Relaxed structures: R-3c LaAlO3(01-12) on I-42m Ag2ZnSnS4(001)

1 cell of LaAlO3(01-12) on 1 of Ag2ZnSnS4(001), with [2-1-10] along [100]; the film is strained by +2.1% and +1.9% in the plane and −1.2% along its normal. The learned potential PET-MAD placed the film on the substrate, for up to three pairs of terminations. DFT then relaxed up to 6 Å on each side of the interface, with the rest of the substrate held and the rest of the film rigid, and the same atoms of each slab alone.

The interface (8 Ag, 10 Al, 10 La, 30 O, 16 S, 4 Sn and 4 Zn atoms), relaxed in r2SCAN+rVV10:
82
Lattice="5.4507 0 0 0 5.4507 0 0 0 56" pbc="T T F"
Ag 2.716 0.005 6.788
S 1.13 1.625 7.2
S 4.308 3.839 7.195
Sn 5.448 0.004 8.646
Zn 2.724 2.728 8.587
S 4.025 1.396 10.035
S 1.421 4.066 10.034
Ag 2.725 0 11.676
Ag 0 2.725 11.676
S 1.328 1.328 13.316
S 4.122 4.122 13.316
Zn 0 0 14.714
Sn 2.725 2.725 14.714
S 4.122 1.328 16.113
S 1.328 4.122 16.113
Ag 2.725 0 17.752
Ag 0 2.725 17.752
S 1.397 1.397 19.391
S 4.054 4.054 19.391
Sn 0 0 20.79
Zn 2.725 2.725 20.79
S 4.054 1.397 22.189
S 1.397 4.054 22.189
Ag 2.725 0 23.828
Ag 0 2.725 23.828
S 1.292 1.296 25.472
S 4.152 4.145 25.472
Sn 2.75 2.693 26.803
Zn 0.006 5.444 26.957
S 1.364 4.035 28.227
S 3.994 1.271 28.327
Ag 4.885 3.009 29.75
O 4.869 5.013 30.554
La 2.584 5.202 30.723
O 1.194 1.063 32.202
O 1.183 3.797 32.278
Al 5.226 5.149 32.324
O 3.758 1.102 32.488
Al 2.414 2.435 32.584
O 3.723 3.794 32.592
La 5.145 2.418 34.178
O 5.359 5.209 34.212
O 2.209 2.376 34.34
La 2.435 5.15 34.308
O 3.747 1.014 36.027
O 3.86 3.739 35.963
Al 5.164 5.16 36.128
Al 2.424 2.428 36.161
O 1.128 3.856 36.246
O 1.005 1.125 36.286
La 5.148 2.438 38.003
O 2.614 2.467 38.004
O 4.969 5.125 38.005
La 2.437 5.157 38.004
O 1.131 1.012 39.723
O 1.004 3.739 39.763
Al 2.429 2.439 39.871
Al 5.155 5.164 39.871
O 3.853 1.141 39.979
O 3.73 3.861 40.019
O 2.243 2.41 41.738
La 5.162 2.442 41.736
La 2.422 5.173 41.736
O 5.339 5.202 41.736
O 3.73 1.024 43.496
O 3.857 3.748 43.456
Al 2.429 2.45 43.603
Al 5.154 5.175 43.603
O 1.128 3.876 43.712
O 1.005 1.146 43.752
O 2.652 2.473 45.397
La 2.433 5.191 45.423
O 4.961 5.147 45.536
La 5.175 2.467 45.573
Al 2.466 2.46 47.147
O 1.147 1.101 47.2
O 1.129 3.791 47.226
O 3.674 1.087 47.474
O 3.651 3.842 47.498
Al 5.008 5.178 47.462
La 2.117 5.185 48.953
O 0.019 5.194 49.22

The strained slab of R-3c LaAlO3(01-12) alone (10 Al, 10 La and 30 O atoms), relaxed in r2SCAN+rVV10:
50
Lattice="5.4507 0 0 0 5.4507 0 0 0 32" pbc="T T F"
O 4.798 5.129 6.64
La 2.675 5.136 6.913
O 1.207 1.036 8.348
O 1.19 3.789 8.38
Al 5.263 5.149 8.396
O 3.733 1.081 8.653
Al 2.397 2.413 8.721
O 3.719 3.768 8.679
La 5.133 2.411 10.293
O 5.356 5.177 10.324
La 2.427 5.136 10.441
O 2.196 2.394 10.472
O 3.74 1.005 12.146
O 3.854 3.729 12.096
Al 5.158 5.148 12.247
Al 2.416 2.422 12.288
O 0.997 1.117 12.412
O 1.12 3.847 12.373
La 5.14 2.429 14.13
O 2.607 2.458 14.13
La 2.429 5.149 14.13
O 4.961 5.117 14.131
O 1.124 1.004 15.85
O 0.997 3.731 15.889
Al 2.421 2.431 15.997
Al 5.147 5.156 15.997
O 3.846 1.132 16.105
O 3.723 3.853 16.145
O 2.236 2.402 17.864
La 5.155 2.434 17.863
La 2.415 5.165 17.862
O 5.332 5.194 17.863
O 3.722 1.016 19.622
O 3.849 3.739 19.582
Al 2.422 2.441 19.73
Al 5.147 5.166 19.73
O 1.12 3.868 19.838
O 0.997 1.138 19.878
O 2.645 2.465 21.523
La 2.426 5.183 21.549
La 5.167 2.459 21.699
O 4.953 5.139 21.662
O 1.14 1.092 23.326
Al 2.458 2.451 23.273
O 1.122 3.783 23.352
O 3.666 1.078 23.6
O 3.644 3.834 23.624
Al 5.001 5.17 23.588
La 2.109 5.177 25.079
O 0.011 5.185 25.346
